Relaxed crystal structures

TlNi2S2 (I4/mmm), relaxed in r2SCAN:
{"group": "I4/mmm", "cell": {"a": 3.776, "c": 12.866}, "sites": [["Tl", "2a", 0, 0, 0], ["Ni", "4d", 0, 0.5, 0.25], ["S", "4e", 0, 0, 0.3435]]}

Mg2Ni2Al (I4/mmm), relaxed in r2SCAN:
{"group": "I4/mmm", "cell": {"a": 2.912, "c": 17.18}, "sites": [["Al", "2a", 0, 0, 0], ["Ni", "4e", 0, 0, 0.4213], ["Mg", "4e", 0, 0, 0.1763]]}

Mg2Ni2Al (I4/mmm), relaxed in PBEsol:
{"group": "I4/mmm", "cell": {"a": 2.911, "c": 17.13}, "sites": [["Al", "2a", 0, 0, 0], ["Ni", "4e", 0, 0, 0.4214], ["Mg", "4e", 0, 0, 0.1762]]}

Mg2TiNi2 (I4/mmm), relaxed in r2SCAN:
{"group": "I4/mmm", "cell": {"a": 3.022, "c": 16.995}, "sites": [["Ti", "2a", 0, 0, 0], ["Ni", "4e", 0, 0, 0.4217], ["Mg", "4e", 0, 0, 0.1772]]}

Mg2ZrNi2 (I4/mmm), relaxed in r2SCAN:
{"group": "I4/mmm", "cell": {"a": 3.176, "c": 16.736}, "sites": [["Zr", "2a", 0, 0, 0], ["Ni", "4e", 0, 0, 0.4123], ["Mg", "4e", 0, 0, 0.1824]]}

MnNi2Cu2 (I4/mmm), relaxed in PBEsol:
{"group": "I4/mmm", "cell": {"a": 2.504, "c": 17.425}, "sites": [["Mn", "2a", 0, 0, 0], ["Ni", "4e", 0, 0, 0.4021], ["Cu", "4e", 0, 0, 0.1989]]}

Ni2Cu2Al (I4/mmm), relaxed in PBEsol:
{"group": "I4/mmm", "cell": {"a": 2.681, "c": 15.666}, "sites": [["Al", "2a", 0, 0, 0], ["Ni", "4e", 0, 0, 0.4018], ["Cu", "4e", 0, 0, 0.1997]]}

CoNi2Cu2 (I4/mmm), relaxed in r2SCAN:
{"group": "I4/mmm", "cell": {"a": 2.498, "c": 17.478}, "sites": [["Co", "2a", 0, 0, 0], ["Ni", "4e", 0, 0, 0.4038], ["Cu", "4e", 0, 0, 0.1984]]}

Mg2MnNi2 (I4/mmm), relaxed in PBEsol:
{"group": "I4/mmm", "cell": {"a": 2.928, "c": 16.846}, "sites": [["Mn", "2a", 0, 0, 0], ["Ni", "4e", 0, 0, 0.4211], ["Mg", "4e", 0, 0, 0.1757]]}

Mg2TiNi2 (P4/mmm), relaxed in r2SCAN:
{"group": "P4/mmm", "cell": {"a": 3.039, "c": 16.717}, "sites": [["Ni", "1a", 0, 0, 0], ["Ti", "2h", 0.5, 0.5, 0.0885], ["Ni", "2g", 0, 0, 0.1643], ["Mg", "2h", 0.5, 0.5, 0.2665], ["Mg", "2g", 0, 0, 0.4103], ["Ni", "1d", 0.5, 0.5, 0.5]]}

Mg2TiNi2 (I4mm), relaxed in PBEsol:
{"group": "I4mm", "cell": {"a": 3.011, "c": 50.656}, "sites": [["Ni", "2a", 0, 0, 0], ["Ti", "2a", 0, 0, 0.5292], ["Ni", "2a", 0, 0, 0.0542], ["Mg", "2a", 0, 0, 0.5879], ["Mg", "2a", 0, 0, 0.1362], ["Ni", "2a", 0, 0, 0.6662], ["Mg", "2a", 0, 0, 0.196], ["Mg", "2a", 0, 0, 0.7439], ["Ni", "2a", 0, 0, 0.2768], ["Ti", "2a", 0, 0, 0.8029], ["Ni", "2a", 0, 0, 0.3289], ["Mg", "2a", 0, 0, 0.8623], ["Mg", "2a", 0, 0, 0.4116], ["Ni", "2a", 0, 0, 0.9455], ["Ti", "2a", 0, 0, 0.4706]]}

Mg2HfNi2 (I4mm), relaxed in r2SCAN:
{"group": "I4mm", "cell": {"a": 3.141, "c": 50.166}, "sites": [["Ni", "2a", 0, 0, 0], ["Hf", "2a", 0, 0, 0.5319], ["Ni", "2a", 0, 0, 0.0605], ["Mg", "2a", 0, 0, 0.5927], ["Mg", "2a", 0, 0, 0.1375], ["Ni", "2a", 0, 0, 0.6665], ["Mg", "2a", 0, 0, 0.1951], ["Mg", "2a", 0, 0, 0.7393], ["Ni", "2a", 0, 0, 0.2711], ["Hf", "2a", 0, 0, 0.7998], ["Ni", "2a", 0, 0, 0.3284], ["Mg", "2a", 0, 0, 0.8606], ["Mg", "2a", 0, 0, 0.4065], ["Ni", "2a", 0, 0, 0.9388], ["Hf", "2a", 0, 0, 0.4676]]}

ThNi2P2 (Pnma), relaxed in r2SCAN:
{"group": "Pnma", "cell": {"a": 8.337, "b": 3.902, "c": 9.743}, "sites": [["Th", "4c", 0.2415, 0.25, 0.3302], ["Ni", "4c", 0.042, 0.25, 0.6205], ["Ni", "4c", 0.0825, 0.25, 0.0491], ["P", "4c", 0.473, 0.25, 0.6616], ["P", "4c", 0.3535, 0.25, 0.05]]}
